Relaxed structures from a DFT study of an O vacancy in a stack of monoclinic HfO2(010) between TiN(001) electrodes with 7.5 more O per nm²

They can include metastable forms and reference structures, such as a clean host or a free molecule. Learned potentials proposed many of the starting structures, and made any amorphous part.

A periodic cell (Hf56N60O127Ti60), relaxed in HSE06:
303
Lattice="10.59 0 0 3.6134 10.0883 0 0.1705 -0.6816 30.7804" pbc="T T T"
Ti 1.617 4.252 0.112
Ti 3.917 5.955 0.133
Ti 12.746 8.472 0.089
Ti 3.295 1.735 0.218
N 8.308 7.256 0.186
N 1.223 2.148 0.344
N 3.587 3.849 0.323
N 10.097 4.87 0.253
N 5.975 5.501 0.264
N 12.434 6.386 0.29
N 10.717 8.871 0.288
N 9.618 0.353 0.366
N 5.304 1.415 0.383
N 7.55 3.116 0.37
N 4.276 7.984 0.376
N 6.582 9.687 0.381
Ti 10.004 4.736 2.136
Ti 8.331 7.24 2.124
N 7.399 0.917 2.239
Ti 9.463 0.498 2.294
Ti 7.679 2.994 2.292
N 12.098 4.283 2.27
N 8.026 5.157 2.313
Ti 5.991 5.578 2.338
N 3.909 5.948 2.305
N 12.752 8.469 2.344
Ti 10.672 8.93 2.294
N 0.935 0.048 2.38
Ti 5.349 1.317 2.358
N 3.269 1.752 2.362
Ti 1.172 2.187 2.351
N 9.746 2.613 2.401
N 5.636 3.446 2.4
Ti 3.649 3.859 2.415
Ti 12.421 6.363 2.353
N 10.357 6.796 2.409
N 6.306 7.613 2.393
Ti 4.243 8.04 2.404
N 8.642 9.305 2.392
Ti 6.605 9.663 2.369
Ti 12.065 4.275 4.417
Ti 0.897 0.089 4.485
N 9.446 0.492 4.455
Ti 7.392 0.912 4.472
N 5.339 1.334 4.487
Ti 3.297 1.739 4.46
N 1.211 2.175 4.458
Ti 9.726 2.638 4.45
N 7.705 3.04 4.482
Ti 5.677 3.442 4.491
N 3.578 3.853 4.467
N 10.063 4.702 4.452
Ti 8.042 5.11 4.484
N 5.984 5.524 4.469
Ti 3.903 5.957 4.475
N 12.414 6.39 4.473
Ti 10.356 6.805 4.46
N 8.335 7.212 4.492
Ti 6.332 7.637 4.529
N 4.229 8.061 4.475
Ti 12.721 8.475 4.453
N 10.693 8.875 4.461
Ti 8.672 9.275 4.492
N 6.597 9.74 4.484
Ti 3.565 3.873 6.537
N 8.04 5.118 6.534
Ti 4.158 8.057 6.529
N 12.762 8.469 6.546
N 8.652 9.3 6.543
N 0.925 0.074 6.58
Ti 9.432 0.51 6.585
Ti 5.323 1.326 6.644
N 3.26 1.777 6.566
Ti 1.201 2.252 6.57
N 9.755 2.609 6.552
Ti 7.727 2.982 6.647
N 5.646 3.444 6.601
N 12.091 4.302 6.555
Ti 5.977 5.551 6.588
N 3.898 5.967 6.641
Ti 12.405 6.338 6.605
N 10.371 6.757 6.631
Ti 10.716 8.921 6.65
Ti 6.638 9.728 6.59
N 7.386 0.908 6.703
N 6.299 7.632 6.674
Ti 10.066 4.674 6.82
Ti 8.395 7.178 6.804
N 9.48 0.417 8.56
N 5.173 1.468 8.576
N 1.225 2.225 8.561
N 3.534 3.929 8.566
N 4.222 8.066 8.617
N 10.844 8.8 8.576
N 6.583 9.768 8.598
Ti 0.902 0.101 8.722
N 7.682 3.041 8.655
N 5.963 5.528 8.656
N 12.423 6.42 8.677
N 8.301 7.043 8.689
Ti 5.654 3.439 8.847
N 10.084 4.656 8.757
Ti 3.889 5.953 8.794
Ti 6.189 7.662 8.821
Ti 7.507 0.8 8.961
Ti 3.149 1.982 9.102
Ti 10.441 6.924 9.239
Ti 12.855 8.408 9.168
Ti 12.126 4.153 9.395
Ti 9.655 2.631 9.476
Ti 7.992 5.147 9.507
Ti 4.675 -0.209 9.654
O 6.426 0.339 10.416
O 1.05 0.4 10.478
O 8.629 1.307 10.578
O 2.697 3.075 10.63
O 5.555 3.312 10.634
O 3.736 0.88 10.749
O 10.864 3.095 10.779
O 3.882 5.884 10.82
O 9.304 6.206 10.828
O 11.3 7.821 10.811
O 6.044 7.942 10.799
O 11.936 5.297 10.946
O 8.596 3.748 10.964
O 6.906 5.537 11.03
O 13.638 8.417 10.966
O 8.521 8.641 11.076
Hf 10.238 4.735 11.901
Hf 5.171 4.795 11.887
Hf 4.795 9.135 11.853
Hf 12.851 6.793 12.012
Hf 10.247 9.18 11.978
Hf 7.566 7.096 12.116
Hf 2.985 2.004 12.309
Hf 8.321 2.134 12.343
O 1.49 0.809 13.013
O 6.798 0.897 12.982
O 11.343 5.909 13.239
O 4.445 3.318 13.252
O 6.073 5.988 13.273
O 9.752 3.323 13.418
O 3.669 8.286 13.43
O 6.332 8.444 13.392
O 11.627 8.389 13.398
O 1.865 3.257 13.531
O 7.112 3.351 13.514
O 3.442 5.749 13.49
O 8.725 5.772 13.482
O 9.01 8.308 13.462
O 4.132 0.868 13.645
O 9.397 0.855 13.601
Hf 11.045 1.946 14.38
Hf 5.732 1.999 14.37
Hf 4.891 7.012 14.472
Hf 10.243 6.982 14.475
Hf 7.603 9.328 14.799
Hf 12.892 9.264 14.794
Hf 3.094 4.221 14.866
Hf 8.401 4.247 14.885
O 0.364 0.26 15.565
O 5.71 0.285 15.557
O 4.768 5.35 15.726
O 10.041 5.328 15.683
O 4.314 2.857 15.945
O 1.66 2.836 15.999
O 6.948 2.879 16.007
O 9.602 2.85 16.009
O 3.474 7.909 16.036
O 6.121 7.915 15.951
O 11.443 7.895 15.959
O 8.772 7.964 16.025
O 3.016 0.246 16.325
O 8.306 0.242 16.317
O 12.695 5.331 16.282
O 7.474 5.343 16.384
Hf 11.039 4.22 17.045
Hf 4.873 9.319 17.041
Hf 10.237 9.283 16.99
Hf 5.758 4.23 17.072
Hf 7.385 7.131 17.325
Hf 8.339 1.949 17.448
Hf 3.054 1.96 17.439
Hf 12.799 7.011 17.469
O 1.327 0.924 18.155
O 6.628 0.854 18.173
O 11.07 5.935 18.236
O 6.056 5.884 18.383
O 4.491 3.303 18.505
O 1.839 3.342 18.606
O 7.135 3.299 18.648
O 9.742 3.38 18.555
O 8.862 7.967 18.605
O 3.641 8.381 18.553
O 6.252 8.426 18.571
O 11.591 8.404 18.62
O 3.993 0.832 18.925
O 3.234 5.903 18.862
O 9.279 0.923 18.962
Hf 5.67 1.897 19.642
Hf 11.015 1.956 19.637
Hf 4.871 6.996 19.659
Hf 10.307 7.042 19.761
Hf 3.1 4.222 20.077
Hf 7.563 9.222 20.097
Hf 12.901 9.3 20.097
Hf 8.367 3.985 20.183
O 5.685 0.165 20.742
O 9.966 5.264 20.684
O 0.413 0.236 20.753
O 4.751 5.302 20.84
O 1.659 2.848 21.123
O 6.163 7.859 21.098
O 11.489 7.899 21.146
O 4.31 2.816 21.157
O 6.955 2.764 21.164
O 9.606 2.776 21.217
O 8.83 7.84 21.219
O 3.519 7.893 21.224
O 7.417 5.274 21.413
O 12.664 5.332 21.438
O 3.04 0.212 21.547
O 8.329 0.228 21.579
Hf 5.741 4.205 22.25
Hf 11.043 4.214 22.242
Hf 4.947 9.246 22.28
Hf 10.23 9.261 22.308
Hf 3.053 1.928 22.686
Hf 7.544 6.973 22.683
Hf 12.852 6.989 22.708
Hf 8.343 1.891 22.767
O 1.333 0.877 23.377
O 6.618 0.863 23.422
O 11.162 5.885 23.408
O 5.888 5.87 23.451
O 1.813 3.33 23.739
O 4.474 3.318 23.677
O 9.778 3.312 23.682
O 6.342 8.366 23.709
O 8.973 8.359 23.747
O 7.105 3.311 23.774
O 3.69 8.362 23.789
O 11.632 8.36 23.757
O 3.253 5.882 24.046
O 8.563 5.871 24.01
O 3.972 0.89 24.154
O 9.261 0.855 24.195
Hf 10.972 1.943 24.883
Hf 5.659 1.968 24.922
Hf 4.906 6.988 24.877
Hf 10.193 6.973 24.855
Hf 3.046 4.198 25.224
Hf 8.323 4.234 25.233
Hf 7.537 9.283 25.333
Hf 12.859 9.234 25.378
O 5.565 0.287 26.115
O 10.852 0.292 26.065
O 11.475 7.87 26.242
O 6.13 7.984 26.193
O 1.639 2.787 26.326
O 6.927 2.842 26.334
O 9.553 2.921 26.253
O 4.297 2.952 26.281
O 4.517 5.488 26.27
O 9.828 5.459 26.26
O 8.825 7.909 26.316
O 12.482 5.239 26.447
O 7.214 5.327 26.46
O 3.551 7.922 26.482
O 2.896 0.338 26.712
O 8.164 0.244 26.753
Hf 10.25 9.093 27.383
Hf 5.006 9.245 27.404
Hf 10.996 4.136 27.602
Hf 8.317 2.052 27.742
Hf 5.713 4.432 27.691
Hf 2.812 6.429 27.819
Hf 8.327 6.488 27.81
Hf 3.183 2.099 27.862
O 10.043 2.59 28.645
O 4.928 2.813 28.746
O 11.662 5.69 28.693
O 6.624 5.93 28.762
O 9.966 7.477 28.767
O 1.93 3.287 28.924
O 7.263 3.407 28.921
O 9.258 5.023 28.898
O 4.088 5.344 28.916
O 7.701 8.127 28.943
O 0.629 0.264 28.972
O 6.322 -0.171 29.149
O 13.015 7.907 29.089
O 5.283 8.162 29.091
O 3.31 0.748 29.246
O 8.524 0.808 29.313
Ti 10.281 1.351 30.063
Ti 10.578 6.086 30.208
Ti 8.905 8.592 30.244
Ti 6.439 7.063 30.316
Ti 5.72 2.831 30.543
Ti 8.131 4.309 30.484
Ti 4.838 9.245 30.614
Ti 7.441 0.343 30.763

A periodic cell (Hf56N60O127Ti60, net moment 1 μB), relaxed in HSE06:
303
Lattice="10.59 0 0 3.6134 10.0883 0 0.1705 -0.6816 30.7804" pbc="T T T"
Ti 1.626 4.255 0.081
Ti 3.916 5.947 0.112
Ti 12.743 8.464 0.082
Ti 3.291 1.739 0.205
N 10.098 4.874 0.248
N 8.302 7.262 0.185
N 1.224 2.15 0.344
N 3.591 3.849 0.32
N 5.978 5.503 0.258
N 12.435 6.386 0.289
N 10.722 8.869 0.286
N 9.614 0.354 0.364
N 5.305 1.416 0.38
N 7.549 3.115 0.368
N 4.28 7.985 0.375
N 6.569 9.693 0.381
Ti 10.004 4.734 2.122
Ti 8.334 7.24 2.114
N 7.4 0.917 2.242
Ti 9.467 0.497 2.281
Ti 5.347 1.312 2.344
Ti 1.174 2.191 2.347
Ti 7.677 2.991 2.289
N 12.097 4.284 2.274
N 8.028 5.156 2.313
Ti 5.991 5.58 2.337
N 3.911 5.946 2.306
N 12.755 8.467 2.344
Ti 10.678 8.931 2.295
N 0.933 0.048 2.385
N 3.271 1.752 2.364
N 9.749 2.611 2.401
N 5.636 3.445 2.4
Ti 3.657 3.861 2.414
Ti 12.422 6.356 2.351
N 10.356 6.792 2.412
N 6.308 7.612 2.394
Ti 4.236 8.034 2.399
N 8.641 9.306 2.39
Ti 6.604 9.659 2.365
Ti 12.063 4.269 4.423
Ti 0.898 0.093 4.484
N 9.444 0.489 4.459
Ti 7.393 0.908 4.473
N 5.342 1.332 4.486
Ti 3.298 1.736 4.461
N 1.213 2.171 4.459
Ti 9.725 2.634 4.452
N 7.706 3.037 4.483
Ti 5.681 3.439 4.491
N 3.578 3.851 4.468
N 10.064 4.699 4.454
Ti 8.043 5.111 4.486
N 5.985 5.521 4.471
Ti 3.904 5.951 4.474
N 12.415 6.388 4.474
Ti 10.356 6.801 4.46
N 8.336 7.21 4.492
Ti 6.337 7.632 4.524
N 4.231 8.057 4.478
Ti 12.718 8.476 4.455
N 10.693 8.871 4.462
Ti 8.676 9.271 4.493
N 6.596 9.739 4.486
Ti 3.573 3.875 6.545
N 8.043 5.116 6.534
Ti 4.151 8.049 6.531
N 12.764 8.463 6.546
N 8.65 9.298 6.544
N 0.925 0.067 6.581
Ti 9.437 0.51 6.601
N 3.263 1.771 6.56
Ti 1.206 2.247 6.579
N 9.758 2.603 6.556
N 5.644 3.441 6.602
N 12.092 4.298 6.552
Ti 5.978 5.555 6.591
N 3.898 5.965 6.642
Ti 12.407 6.329 6.61
N 10.372 6.752 6.633
Ti 6.637 9.715 6.598
N 7.386 0.905 6.703
Ti 5.319 1.324 6.663
Ti 7.722 2.977 6.65
N 6.302 7.626 6.674
Ti 10.723 8.918 6.654
Ti 10.065 4.667 6.829
Ti 8.397 7.173 6.822
N 9.481 0.407 8.564
N 5.174 1.466 8.58
N 1.24 2.216 8.564
N 3.53 3.924 8.571
N 4.218 8.06 8.626
N 10.849 8.795 8.578
N 6.584 9.761 8.601
Ti 0.906 0.084 8.739
N 7.678 3.04 8.658
N 5.966 5.523 8.66
N 12.421 6.407 8.685
N 8.302 7.034 8.696
N 10.096 4.646 8.76
Ti 3.894 5.96 8.828
Ti 5.656 3.446 8.86
Ti 6.184 7.651 8.859
Ti 7.502 0.796 8.976
Ti 3.143 1.986 9.12
Ti 12.852 8.392 9.193
Ti 10.441 6.918 9.253
Ti 12.13 4.172 9.423
Ti 9.658 2.638 9.491
Ti 7.991 5.143 9.537
Ti 8.284 9.866 9.678
O 6.425 0.323 10.42
O 1.049 0.383 10.484
O 8.619 1.311 10.574
O 2.697 3.06 10.64
O 5.548 3.323 10.635
O 3.735 0.872 10.755
O 10.87 3.097 10.781
O 3.895 5.883 10.813
O 9.314 6.196 10.827
O 11.306 7.817 10.807
O 6.045 7.939 10.801
O 8.606 3.746 10.962
O 11.947 5.296 10.966
O 6.906 5.535 11.04
O 13.638 8.415 10.979
O 8.522 8.627 11.081
Hf 10.245 4.734 11.929
Hf 5.161 4.792 11.924
Hf 4.797 9.125 11.884
Hf 10.251 9.165 11.999
Hf 12.859 6.803 12.059
Hf 7.573 7.085 12.149
Hf 2.988 1.982 12.338
Hf 8.322 2.122 12.359
O 1.484 0.792 13.018
O 6.8 0.878 12.985
O 4.447 3.29 13.252
O 11.356 5.901 13.26
O 6.086 5.983 13.285
O 9.753 3.306 13.412
O 3.671 8.249 13.433
O 6.338 8.434 13.399
O 11.644 8.374 13.393
O 1.86 3.239 13.53
O 7.105 3.336 13.499
O 3.468 5.715 13.458
O 8.738 5.753 13.461
O 9.016 8.289 13.465
O 9.396 0.84 13.609
O 4.123 0.839 13.662
Hf 11.039 1.937 14.401
Hf 5.726 1.974 14.386
Hf 4.913 7.007 14.511
Hf 10.244 6.977 14.503
Hf 7.605 9.293 14.848
Hf 12.893 9.258 14.828
Hf 3.089 4.212 14.875
Hf 8.387 4.234 14.892
O 0.383 0.234 15.565
O 5.706 0.258 15.564
O 4.751 5.324 15.694
O 10.033 5.311 15.674
O 4.31 2.842 15.943
O 1.655 2.832 16
O 9.601 2.839 15.993
O 6.95 2.859 15.986
O 3.489 7.893 16.038
O 6.157 7.887 15.979
O 8.787 7.913 16.025
O 11.452 7.898 15.956
O 3.026 0.242 16.339
O 8.321 0.241 16.326
O 7.446 5.337 16.339
O 12.696 5.328 16.276
Hf 11.032 4.216 17.048
Hf 10.228 9.274 17.026
Hf 5.756 4.226 17.058
Hf 4.906 9.294 17.052
Hf 7.473 7.068 17.427
Hf 8.343 1.949 17.46
Hf 3.05 1.962 17.457
Hf 12.804 7.005 17.481
O 1.335 0.91 18.165
O 6.63 0.879 18.171
O 11.073 5.941 18.21
O 5.942 5.903 18.3
O 4.486 3.322 18.503
O 9.761 3.354 18.534
O 8.929 8.217 18.549
O 1.836 3.345 18.61
O 7.137 3.33 18.619
O 3.658 8.381 18.553
O 6.294 8.402 18.591
O 11.604 8.396 18.607
O 3.987 0.874 18.945
O 3.196 5.917 18.9
O 9.28 0.906 18.958
Hf 5.689 1.934 19.64
Hf 11 1.955 19.641
Hf 4.873 6.998 19.658
Hf 10.23 7.026 19.7
Hf 8.388 4.128 20.12
Hf 3.102 4.222 20.079
Hf 7.568 9.258 20.092
Hf 12.886 9.281 20.089
O 10.045 5.28 20.741
O 0.397 0.236 20.762
O 5.683 0.209 20.754
O 4.775 5.301 20.821
O 1.665 2.84 21.127
O 6.964 2.819 21.136
O 6.146 7.877 21.11
O 11.452 7.881 21.128
O 4.317 2.829 21.168
O 9.604 2.821 21.185
O 3.503 7.892 21.226
O 8.802 7.868 21.199
O 7.428 5.303 21.454
O 12.711 5.307 21.486
O 3.032 0.227 21.554
O 8.325 0.23 21.564
Hf 5.752 4.218 22.239
Hf 11.044 4.216 22.229
Hf 4.934 9.257 22.269
Hf 10.227 9.267 22.276
Hf 3.054 1.94 22.678
Hf 8.345 1.921 22.714
Hf 7.534 6.999 22.677
Hf 12.837 6.991 22.696
O 1.334 0.884 23.379
O 6.623 0.88 23.403
O 11.166 5.884 23.427
O 5.883 5.886 23.459
O 4.483 3.333 23.684
O 9.778 3.324 23.677
O 6.332 8.384 23.722
O 8.97 8.377 23.738
O 1.82 3.324 23.758
O 7.112 3.319 23.768
O 3.681 8.377 23.789
O 11.623 8.371 23.751
O 8.558 5.896 24.02
O 3.252 5.903 24.061
O 3.976 0.905 24.159
O 9.258 0.876 24.173
Hf 10.194 6.989 24.836
Hf 5.671 1.969 24.894
Hf 10.972 1.951 24.861
Hf 4.904 7.006 24.864
Hf 3.053 4.208 25.207
Hf 8.327 4.245 25.209
Hf 7.537 9.29 25.321
Hf 12.855 9.251 25.349
O 5.566 0.297 26.112
O 10.847 0.304 26.058
O 9.553 2.938 26.25
O 11.474 7.885 26.236
O 6.129 7.993 26.199
O 1.636 2.79 26.337
O 6.923 2.853 26.333
O 4.306 2.978 26.289
O 4.51 5.515 26.289
O 9.827 5.474 26.266
O 8.822 7.921 26.314
O 12.483 5.24 26.444
O 7.213 5.328 26.451
O 3.543 7.939 26.48
O 2.893 0.349 26.708
O 8.162 0.258 26.744
Hf 10.251 9.103 27.365
Hf 4.998 9.253 27.385
Hf 10.995 4.144 27.574
Hf 8.32 2.062 27.721
Hf 5.713 4.42 27.659
Hf 3.182 2.103 27.839
Hf 2.824 6.432 27.796
Hf 8.325 6.49 27.789
O 10.048 2.599 28.64
O 4.932 2.812 28.744
O 11.665 5.69 28.687
O 6.622 5.929 28.753
O 9.963 7.479 28.764
O 1.935 3.288 28.929
O 7.267 3.408 28.918
O 9.254 5.031 28.898
O 4.083 5.342 28.921
O 7.699 8.126 28.943
O 0.631 0.268 28.97
O 13.022 7.9 29.091
O 5.284 8.169 29.086
O 6.335 -0.175 29.15
O 3.314 0.757 29.243
O 8.529 0.819 29.306
Ti 10.285 1.361 30.045
Ti 10.579 6.083 30.184
Ti 8.911 8.587 30.231
Ti 6.439 7.052 30.297
Ti 5.717 2.835 30.529
Ti 8.127 4.309 30.472
Ti 4.84 9.241 30.603
Ti 7.451 0.344 30.749
